Relaxed structures: P6/mmm LaCu2(10-10) on P42/mnm ZnSb2O6(101)

6 cells of LaCu2(10-10) on 2 of ZnSb2O6(101), with [2-42-3] along [010]; the film is strained by −0.6% and −1.2% in the plane and +1.1% along its normal. The learned potential PET-MAD placed the film on the substrate, for up to three pairs of terminations. DFT then relaxed up to 6 Å on each side of the interface, with the rest of the substrate held and the rest of the film rigid, and the same atoms of each slab alone.

The interface (48 Cu, 24 La, 120 O, 40 Sb and 20 Zn atoms), relaxed in r2SCAN+rVV10:
252
Lattice="-9.3351 0 0 -4.6675 -10.4047 0 0 0 50.4" pbc="T T F"
O -9.878 -10.145 7.326
O -5.21 -10.145 7.326
O -8.227 -6.68 7.486
O -3.559 -6.68 7.486
Zn -9.175 -8.329 7.73
Zn -4.508 -8.329 7.73
O -10.195 -2.47 8.677
O -5.527 -2.47 8.677
O -10.724 -7.707 8.895
O -6.056 -7.707 8.895
Sb -11.873 -5.995 8.937
Sb -7.205 -5.995 8.937
O -7.944 -4.211 8.943
O -3.276 -4.211 8.943
Sb -9.416 -0.681 8.9
Sb -4.749 -0.681 8.9
O -12.859 -9.495 9.074
O -8.192 -9.495 9.074
O -10.278 -5.274 9.92
O -5.611 -5.274 9.92
Sb -9.342 -3.51 10.149
Sb -4.675 -3.51 10.149
O -8.376 -1.728 10.266
O -3.709 -1.728 10.266
O -5.969 -0.028 10.258
O -1.301 -0.028 10.258
Sb -11.618 -8.724 10.357
Sb -6.951 -8.724 10.357
O -7.935 -6.987 10.461
O -3.268 -6.987 10.461
O -6.06 -2.953 11.52
O -1.392 -2.953 11.52
O -10.257 -8.084 11.61
O -5.59 -8.084 11.61
Zn -9.348 -6.224 11.689
Zn -4.681 -6.224 11.689
O -8.414 -4.413 11.71
O -3.747 -4.413 11.71
Zn -7.016 -1.116 11.664
Zn -2.348 -1.116 11.664
O -12.582 -9.649 11.814
O -7.915 -9.649 11.814
O -10.792 -5.626 12.945
O -6.125 -5.626 12.945
O -5.561 -0.433 12.969
O -0.894 -0.433 12.969
Sb -9.335 -9.044 13.052
Sb -4.668 -9.044 13.052
Sb -7.001 -3.841 13.052
Sb -2.334 -3.841 13.052
O -8.405 -7.303 13.219
O -3.737 -7.303 13.219
O -7.931 -2.1 13.219
O -3.264 -2.1 13.219
O -10.739 -8.369 14.284
O -6.071 -8.369 14.284
O -10.265 -3.166 14.284
O -5.598 -3.166 14.284
O -13.118 -10.04 14.542
O -8.45 -10.04 14.542
Sb -11.669 -6.628 14.45
Sb -7.001 -6.628 14.45
O -7.886 -4.838 14.542
O -3.218 -4.838 14.542
Sb -9.335 -1.425 14.45
Sb -4.668 -1.425 14.45
O -10.265 -6.043 15.728
O -5.598 -6.043 15.728
O -6.071 -0.841 15.728
O -1.404 -0.841 15.728
Zn -11.669 -9.39 15.837
Zn -7.001 -9.39 15.837
Zn -9.335 -4.188 15.837
Zn -4.667 -4.188 15.837
O -12.599 -7.534 15.946
O -7.931 -7.534 15.946
O -8.405 -2.332 15.946
O -3.738 -2.332 15.946
O -10.22 -8.74 17.132
O -5.552 -8.74 17.132
O -10.784 -3.538 17.132
O -6.117 -3.538 17.132
Sb -9.335 -6.95 17.224
Sb -4.668 -6.95 17.224
Sb -7.001 -1.748 17.224
Sb -2.334 -1.748 17.224
O -8.405 -5.209 17.39
O -3.737 -5.209 17.39
O -7.931 -0.007 17.39
O -3.264 -0.007 17.39
O -10.739 -6.275 18.455
O -6.071 -6.275 18.455
O -5.598 -1.073 18.455
O -0.93 -1.073 18.455
Sb -9.335 -9.736 18.622
Sb -4.668 -9.736 18.622
Sb -7.001 -4.534 18.622
Sb -2.334 -4.534 18.622
O -8.45 -7.946 18.713
O -3.783 -7.946 18.713
O -7.886 -2.744 18.713
O -3.218 -2.744 18.713
O -10.739 -9.152 19.899
O -6.071 -9.152 19.899
O -10.265 -3.95 19.899
O -5.598 -3.95 19.899
Zn -11.669 -7.296 20.008
Zn -7.001 -7.296 20.008
Zn -9.335 -2.094 20.008
Zn -4.668 -2.094 20.008
O -7.931 -5.441 20.118
O -3.264 -5.441 20.118
O -8.405 -0.238 20.118
O -3.737 -0.238 20.118
O -10.22 -6.646 21.304
O -5.552 -6.646 21.304
O -6.117 -1.444 21.304
O -1.449 -1.444 21.304
Sb -11.669 -10.059 21.395
Sb -7.001 -10.059 21.395
Sb -9.335 -4.856 21.395
Sb -4.668 -4.856 21.395
O -12.599 -8.318 21.562
O -7.931 -8.318 21.562
O -8.405 -3.115 21.562
O -3.738 -3.115 21.562
O -10.265 -9.383 22.627
O -5.598 -9.383 22.627
O -10.739 -4.181 22.627
O -6.071 -4.181 22.627
Sb -9.327 -7.647 22.776
Sb -4.648 -7.639 22.769
Sb -7.004 -2.429 22.791
Sb -2.347 -2.435 22.768
O -8.452 -5.854 22.874
O -3.766 -5.846 22.885
O -7.883 -0.646 22.895
O -3.222 -0.648 22.909
O -0.93 -1.862 24.043
Zn -4.746 -10.398 24.121
O -10.677 -7.072 24.149
O -6 -7.018 24.106
Zn -11.576 -5.223 24.133
Zn -6.955 -5.221 24.078
O -5.601 -1.844 24.136
Zn -9.397 -10.38 24.186
O -13.055 -8.599 24.248
O -8.401 -8.568 24.291
O -3.219 -3.349 24.346
O -7.884 -3.38 24.367
Sb -7.047 -7.855 25.542
O -8.04 -6.171 25.522
Sb -9.342 -2.743 25.539
O -6.147 -9.613 25.586
Sb -11.714 -8.009 25.553
O -3.311 -6.239 25.561
Sb -4.562 -2.664 25.599
O -8.384 -0.992 25.574
O -10.758 -9.754 25.744
O -10.249 -4.524 25.743
O -5.517 -4.515 25.77
O -3.705 -0.888 25.766
O -1.288 -1.871 26.765
O -5.854 -7.036 26.936
O -10.567 -7.205 27.015
O -5.853 -2.049 27.009
O -12.705 -8.776 27.065
Sb -9.26 -5.73 27.081
Sb -4.358 -5.681 27.073
Sb -7.365 -0.331 27.078
Sb -2.403 -0.148 27.069
O -7.974 -8.554 27.204
Zn -6.729 -3.842 27.17
O -3.692 -3.532 27.195
O -8.51 -3.285 27.278
Zn -1.925 -3.24 27.918
O -10.586 -4.808 28.695
La -9.978 -8.918 28.765
O -6.313 -4.577 28.948
La -6.464 -7.233 29.258
La -4.691 -2.486 29.392
O -2.401 -2.125 29.499
La -8.498 -4.129 29.796
O -5.596 -0.507 29.818
La -0.778 -0.543 29.88
La -11.914 -5.967 30.131
Cu -7.252 -0.96 30.812
Cu -7.897 -9.341 30.95
Cu -13.126 -8.592 30.87
Cu -9.077 -7.019 30.877
Cu -5.54 -4.933 30.996
Cu -1.761 -3.089 31.16
Cu -5.189 -0.061 31.933
Cu -11.038 -8.005 32.011
Cu -5.86 -9.008 32.12
Cu -8.997 -2.14 32.093
Cu -7.457 -5.762 32.191
Cu -3.703 -3.995 32.199
La -4.726 -6.55 33.39
La -10.213 -4.791 33.447
La -6.337 -3.024 33.387
La -2.475 -1.309 33.414
La -12.619 -10.059 33.458
La -8.557 -8.228 33.568
Cu -11.358 -7.467 34.548
Cu -5.182 -0.409 34.499
Cu -5.93 -9.133 34.64
Cu -9.053 -2.221 34.617
Cu -7.485 -5.605 34.658
Cu -3.622 -3.912 34.653
Cu -7.894 -9.979 35.896
Cu -4.005 -8.245 35.896
Cu -9.45 -6.511 35.896
Cu -5.561 -4.777 35.896
Cu -1.671 -3.043 35.896
Cu -7.116 -1.309 35.896
La -10.615 -9.112 37.141
La -6.725 -7.378 37.141
La -2.836 -5.644 37.141
La -8.281 -3.909 37.141
La -4.392 -2.175 37.141
La -0.502 -0.441 37.141
Cu -7.895 -9.98 38.387
Cu -4.005 -8.246 38.387
Cu -9.451 -6.512 38.387
Cu -5.561 -4.778 38.387
Cu -1.672 -3.044 38.387
Cu -7.117 -1.31 38.387
Cu -5.95 -9.114 39.63
Cu -11.395 -7.38 39.63
Cu -7.506 -5.645 39.63
Cu -3.616 -3.911 39.63
Cu -9.062 -2.177 39.63
Cu -5.172 -0.443 39.63
La -12.557 -9.98 40.868
La -8.668 -8.246 40.868
La -4.778 -6.512 40.868
La -10.223 -4.777 40.868
La -6.334 -3.043 40.868
La -2.444 -1.309 40.868
Cu -5.948 -9.112 42.097
Cu -11.394 -7.378 42.097
Cu -7.504 -5.644 42.097
Cu -3.615 -3.91 42.097
Cu -9.06 -2.176 42.097
Cu -5.17 -0.442 42.097
Cu -7.891 -9.98 43.164
Cu -4.002 -8.245 43.164
Cu -9.447 -6.511 43.164
Cu -5.558 -4.777 43.164
Cu -1.668 -3.043 43.164
Cu -7.113 -1.309 43.164

The strained slab of P6/mmm LaCu2(10-10) alone (48 Cu and 24 La atoms), relaxed in r2SCAN+rVV10:
72
Lattice="-9.3351 0 0 -4.6675 -10.4047 0 0 0 26.88" pbc="T T F"
La -10.578 -9.116 6.754
La -6.688 -7.382 6.754
La -2.799 -5.648 6.754
La -8.244 -3.914 6.754
La -4.354 -2.179 6.754
La -0.465 -0.445 6.754
Cu -7.855 -9.982 7.74
Cu -3.965 -8.248 7.74
Cu -9.411 -6.514 7.74
Cu -5.521 -4.78 7.74
Cu -1.631 -3.046 7.74
Cu -7.077 -1.312 7.74
Cu -5.91 -9.114 9.053
Cu -11.355 -7.38 9.053
Cu -7.466 -5.646 9.053
Cu -3.576 -3.912 9.053
Cu -9.021 -2.178 9.053
Cu -5.132 -0.444 9.053
La -12.522 -9.98 10.305
La -8.632 -8.246 10.305
La -4.742 -6.512 10.305
La -10.188 -4.777 10.305
La -6.298 -3.043 10.305
La -2.409 -1.309 10.305
Cu -5.909 -9.112 11.546
Cu -11.354 -7.378 11.546
Cu -7.465 -5.644 11.546
Cu -3.575 -3.91 11.546
Cu -9.02 -2.176 11.546
Cu -5.131 -0.441 11.546
Cu -7.853 -9.978 12.799
Cu -3.964 -8.244 12.799
Cu -9.409 -6.51 12.799
Cu -5.52 -4.776 12.799
Cu -1.63 -3.042 12.799
Cu -7.075 -1.308 12.799
La -10.574 -9.111 14.044
La -6.684 -7.377 14.044
La -2.795 -5.643 14.044
La -8.24 -3.909 14.044
La -4.351 -2.174 14.044
La -0.461 -0.44 14.044
Cu -7.854 -9.979 15.29
Cu -3.964 -8.245 15.29
Cu -9.41 -6.511 15.29
Cu -5.52 -4.777 15.29
Cu -1.631 -3.043 15.29
Cu -7.076 -1.309 15.29
Cu -5.909 -9.113 16.533
Cu -11.354 -7.379 16.533
Cu -7.465 -5.644 16.533
Cu -3.575 -3.91 16.533
Cu -9.021 -2.176 16.533
Cu -5.131 -0.442 16.533
La -12.516 -9.979 17.77
La -8.627 -8.245 17.77
La -4.737 -6.511 17.77
La -10.182 -4.777 17.77
La -6.293 -3.042 17.77
La -2.403 -1.308 17.77
Cu -5.907 -9.111 19
Cu -11.353 -7.377 19
Cu -7.463 -5.643 19
Cu -3.574 -3.909 19
Cu -9.019 -2.175 19
Cu -5.129 -0.441 19
Cu -7.85 -9.979 20.067
Cu -3.961 -8.245 20.067
Cu -9.406 -6.51 20.067
Cu -5.517 -4.776 20.067
Cu -1.627 -3.042 20.067
Cu -7.072 -1.308 20.067

The interface (48 Cu, 24 La, 120 O, 40 Sb and 20 Zn atoms), relaxed in r2SCAN+rVV10:
252
Lattice="-9.3351 0 0 -4.6675 -10.4047 0 0 0 50.4" pbc="T T F"
O -9.878 -10.145 7.414
O -5.21 -10.145 7.414
O -8.227 -6.68 7.574
O -3.559 -6.68 7.574
Zn -9.175 -8.329 7.818
Zn -4.508 -8.329 7.818
O -10.195 -2.47 8.765
O -5.527 -2.47 8.765
O -10.724 -7.707 8.984
O -6.056 -7.707 8.984
Sb -11.873 -5.995 9.025
Sb -7.205 -5.995 9.025
O -7.944 -4.211 9.031
O -3.276 -4.211 9.031
Sb -9.416 -0.681 8.989
Sb -4.749 -0.681 8.989
O -12.859 -9.495 9.162
O -8.192 -9.495 9.162
O -10.278 -5.274 10.008
O -5.611 -5.274 10.008
Sb -9.342 -3.51 10.237
Sb -4.675 -3.51 10.237
O -5.969 -0.028 10.346
O -1.301 -0.028 10.346
Sb -11.618 -8.724 10.446
Sb -6.951 -8.724 10.446
O -8.376 -1.728 10.355
O -3.709 -1.728 10.355
O -7.935 -6.987 10.549
O -3.268 -6.987 10.549
O -6.06 -2.953 11.608
O -1.392 -2.953 11.608
O -10.257 -8.084 11.698
O -5.59 -8.084 11.698
Zn -9.348 -6.224 11.777
Zn -4.681 -6.224 11.777
O -8.414 -4.413 11.799
O -3.747 -4.413 11.799
Zn -7.016 -1.116 11.753
Zn -2.348 -1.116 11.753
O -12.582 -9.649 11.902
O -7.915 -9.649 11.902
O -10.792 -5.626 13.034
O -6.125 -5.626 13.034
Sb -9.335 -9.044 13.14
Sb -4.668 -9.044 13.14
Sb -7.001 -3.841 13.14
Sb -2.334 -3.841 13.14
O -5.561 -0.433 13.057
O -0.894 -0.433 13.057
O -8.405 -7.303 13.307
O -3.737 -7.303 13.307
O -7.931 -2.1 13.307
O -3.264 -2.1 13.307
O -10.739 -8.369 14.372
O -6.071 -8.369 14.372
O -10.265 -3.166 14.372
O -5.598 -3.166 14.372
Sb -11.669 -6.628 14.539
Sb -7.001 -6.628 14.539
Sb -9.335 -1.425 14.539
Sb -4.668 -1.425 14.539
O -13.118 -10.04 14.63
O -8.45 -10.04 14.63
O -7.886 -4.838 14.63
O -3.218 -4.838 14.63
O -10.265 -6.043 15.816
O -5.598 -6.043 15.816
O -6.071 -0.841 15.816
O -1.404 -0.841 15.816
Zn -11.669 -9.39 15.925
Zn -7.001 -9.39 15.925
Zn -9.335 -4.188 15.925
Zn -4.667 -4.188 15.925
O -12.599 -7.534 16.035
O -7.931 -7.534 16.035
O -8.405 -2.332 16.035
O -3.738 -2.332 16.035
O -10.22 -8.74 17.221
O -5.552 -8.74 17.221
O -10.784 -3.538 17.221
O -6.117 -3.538 17.221
Sb -9.335 -6.95 17.312
Sb -4.668 -6.95 17.312
Sb -7.001 -1.748 17.312
Sb -2.334 -1.748 17.312
O -8.405 -5.209 17.479
O -3.737 -5.209 17.479
O -7.931 -0.007 17.479
O -3.264 -0.007 17.479
O -10.739 -6.275 18.544
O -6.071 -6.275 18.544
O -5.598 -1.073 18.544
O -0.93 -1.073 18.544
Sb -9.335 -9.736 18.71
Sb -4.668 -9.736 18.71
Sb -7.001 -4.534 18.71
Sb -2.334 -4.534 18.71
O -8.45 -7.946 18.802
O -3.783 -7.946 18.802
O -7.886 -2.744 18.802
O -3.218 -2.744 18.802
O -10.739 -9.152 19.988
O -6.071 -9.152 19.988
O -10.265 -3.95 19.988
O -5.598 -3.95 19.988
Zn -11.669 -7.296 20.097
Zn -7.001 -7.296 20.097
Zn -9.335 -2.094 20.097
Zn -4.668 -2.094 20.097
O -7.931 -5.441 20.206
O -3.264 -5.441 20.206
O -8.405 -0.238 20.206
O -3.737 -0.238 20.206
O -10.22 -6.646 21.392
O -5.552 -6.646 21.392
O -6.117 -1.444 21.392
O -1.449 -1.444 21.392
Sb -11.669 -10.059 21.483
Sb -7.001 -10.059 21.483
Sb -9.335 -4.856 21.483
Sb -4.668 -4.856 21.483
O -12.599 -8.318 21.65
O -7.931 -8.318 21.65
O -8.405 -3.115 21.65
O -3.738 -3.115 21.65
O -10.265 -9.383 22.715
O -5.598 -9.383 22.715
O -10.739 -4.181 22.715
O -6.071 -4.181 22.715
Sb -2.332 -2.438 22.848
Sb -9.324 -7.643 22.869
Sb -4.671 -7.64 22.873
Sb -7.011 -2.436 22.871
O -8.45 -5.85 22.985
O -3.787 -5.853 22.979
O -7.882 -0.646 22.992
O -3.216 -0.65 22.982
O -10.74 -7.063 24.137
Zn -9.368 -10.403 24.234
O -6.043 -7.061 24.218
Zn -11.603 -5.203 24.242
Zn -6.973 -5.203 24.25
O -5.609 -1.86 24.179
O -0.954 -1.827 24.163
Zn -4.714 -10.402 24.266
O -3.263 -3.381 24.316
O -13.094 -8.594 24.373
O -8.406 -8.556 24.394
O -7.931 -3.33 24.385
O -10.804 -9.732 25.621
Sb -11.704 -7.958 25.599
O -10.206 -4.536 25.646
Sb -4.607 -2.796 25.599
Sb -9.347 -2.721 25.647
O -6.113 -9.748 25.743
Sb -7.033 -7.955 25.695
O -3.354 -6.236 25.675
O -7.932 -6.188 25.79
O -5.662 -4.537 25.822
O -3.757 -1.002 25.8
O -8.399 -0.972 25.867
O -10.434 -7.169 26.867
O -1.36 -2.093 26.926
O -3.575 -3.735 26.968
O -5.871 -2.115 26.962
O -5.755 -7.28 27.052
Sb -4.519 -5.651 27.118
Sb -9.228 -5.517 27.083
O -8.384 -3.567 27.133
Sb -6.967 -0.377 27.097
Sb -2.46 -0.398 27.129
O -7.991 -8.777 27.237
O -12.581 -8.655 27.264
Zn -6.609 -3.655 27.866
Zn -2.536 -3.207 28.495
La -4.926 -8.871 28.911
Cu -8 -8.034 29.049
La -10.978 -7.403 29.154
O -11.316 -5.054 29.208
O -8.992 -0.606 29.331
Cu -4.002 -5.664 29.561
O -7.223 -4.284 29.586
Cu -1.393 -1.449 29.61
Cu -11.599 -10.256 29.691
Cu -8.73 -5.663 29.694
Cu -4.868 -3.391 29.87
O -5.854 -1.651 29.975
La -7.976 -2.334 30.674
La -4.139 -0.438 30.722
La -6.31 -5.891 31.123
Cu -8.708 -7.607 31.301
La -2.261 -4.223 31.329
Cu -3.618 -7.231 31.539
Cu -11.538 -9.224 31.829
Cu -1.32 -1.274 32.068
Cu -8.982 -5.162 32.168
Cu -5.111 -3.174 32.267
Cu -10.667 -6.869 32.53
Cu -8.718 -0.094 33.09
Cu -9.482 -9.004 33.194
Cu -5.277 -7.761 33.255
Cu -7.158 -3.963 33.307
Cu -3.247 -2.084 33.303
La -6.764 -9.978 34.451
La -9.743 -3.013 34.533
La -5.958 -1.265 34.487
La -12.134 -8.234 34.619
La -8.239 -6.582 34.624
La -4.403 -4.817 34.6
Cu -9.425 -9.125 35.734
Cu -5.535 -7.391 35.734
Cu -10.981 -5.657 35.734
Cu -7.091 -3.923 35.734
Cu -3.202 -2.188 35.734
Cu -8.647 -0.454 35.734
Cu -11.369 -9.991 36.994
Cu -7.48 -8.257 36.994
Cu -3.59 -6.523 36.994
Cu -9.036 -4.789 36.994
Cu -5.146 -3.054 36.994
Cu -1.256 -1.32 36.994
La -4.755 -9.123 38.239
La -10.2 -7.389 38.239
La -6.311 -5.655 38.239
La -2.421 -3.921 38.239
La -7.867 -2.187 38.239
La -3.977 -0.453 38.239
Cu -11.37 -9.991 39.487
Cu -7.481 -8.257 39.487
Cu -3.591 -6.523 39.487
Cu -9.037 -4.789 39.487
Cu -5.147 -3.054 39.487
Cu -1.258 -1.32 39.487
Cu -9.425 -9.127 40.696
Cu -5.535 -7.393 40.696
Cu -10.98 -5.659 40.696
Cu -7.091 -3.925 40.696
Cu -3.201 -2.191 40.696
Cu -8.647 -0.457 40.696
La -6.706 -10 41.941
La -12.151 -8.266 41.941
La -8.262 -6.532 41.941
La -4.372 -4.798 41.941
La -9.817 -3.064 41.941
La -5.928 -1.329 41.941
Cu -9.429 -9.132 43.088
Cu -5.539 -7.398 43.088
Cu -10.984 -5.664 43.088
Cu -7.095 -3.93 43.088
Cu -3.205 -2.196 43.088
Cu -8.651 -0.462 43.088

The strained slab of P6/mmm LaCu2(10-10) alone (48 Cu and 24 La atoms), relaxed in r2SCAN+rVV10:
72
Lattice="-9.3351 0 0 -4.6675 -10.4047 0 0 0 26.88" pbc="T T F"
Cu -11.483 -10.01 6.666
Cu -7.765 -7.733 6.71
Cu -3.872 -5.994 6.736
Cu -8.833 -5.273 6.736
Cu -4.944 -3.535 6.711
Cu -1.226 -1.26 6.667
La -4.824 -9.052 7.801
La -7.884 -2.216 7.803
La -4.02 -0.431 7.754
La -10.385 -7.431 7.965
La -2.323 -3.835 7.967
La -6.353 -5.634 8.188
Cu -11.412 -10.057 9.068
Cu -7.53 -8.329 9.063
Cu -3.626 -6.5 9.117
Cu -9.08 -4.766 9.118
Cu -5.178 -2.937 9.063
Cu -1.296 -1.207 9.069
Cu -9.464 -9.178 10.294
Cu -5.55 -7.482 10.341
Cu -11.021 -5.633 10.348
Cu -7.157 -3.782 10.342
Cu -3.245 -2.082 10.295
Cu -8.688 -0.427 10.286
La -6.751 -9.97 11.595
La -12.184 -8.25 11.59
La -8.302 -6.517 11.607
La -4.405 -4.741 11.607
La -9.859 -3.007 11.591
La -5.958 -1.287 11.595
Cu -9.465 -9.095 12.818
Cu -5.576 -7.36 12.818
Cu -11.021 -5.626 12.818
Cu -7.132 -3.892 12.818
Cu -3.242 -2.158 12.818
Cu -8.687 -0.424 12.818
Cu -11.409 -9.961 14.078
Cu -7.52 -8.226 14.078
Cu -3.63 -6.492 14.078
Cu -9.076 -4.758 14.078
Cu -5.186 -3.024 14.078
Cu -1.297 -1.29 14.078
La -4.795 -9.093 15.323
La -10.241 -7.359 15.323
La -6.351 -5.625 15.323
La -2.462 -3.891 15.323
La -7.907 -2.157 15.323
La -4.017 -0.422 15.323
Cu -11.411 -9.961 16.571
Cu -7.521 -8.226 16.571
Cu -3.631 -6.492 16.571
Cu -9.077 -4.758 16.571
Cu -5.187 -3.024 16.571
Cu -1.298 -1.29 16.571
Cu -9.465 -9.097 17.78
Cu -5.575 -7.363 17.78
Cu -11.021 -5.629 17.78
Cu -7.131 -3.895 17.78
Cu -3.241 -2.16 17.78
Cu -8.687 -0.426 17.78
La -6.746 -9.97 19.025
La -12.192 -8.236 19.025
La -8.302 -6.502 19.025
La -4.412 -4.767 19.025
La -9.858 -3.033 19.025
La -5.968 -1.299 19.025
Cu -9.469 -9.102 20.173
Cu -5.579 -7.367 20.173
Cu -11.025 -5.633 20.173
Cu -7.135 -3.899 20.173
Cu -3.245 -2.165 20.173
Cu -8.691 -0.431 20.173
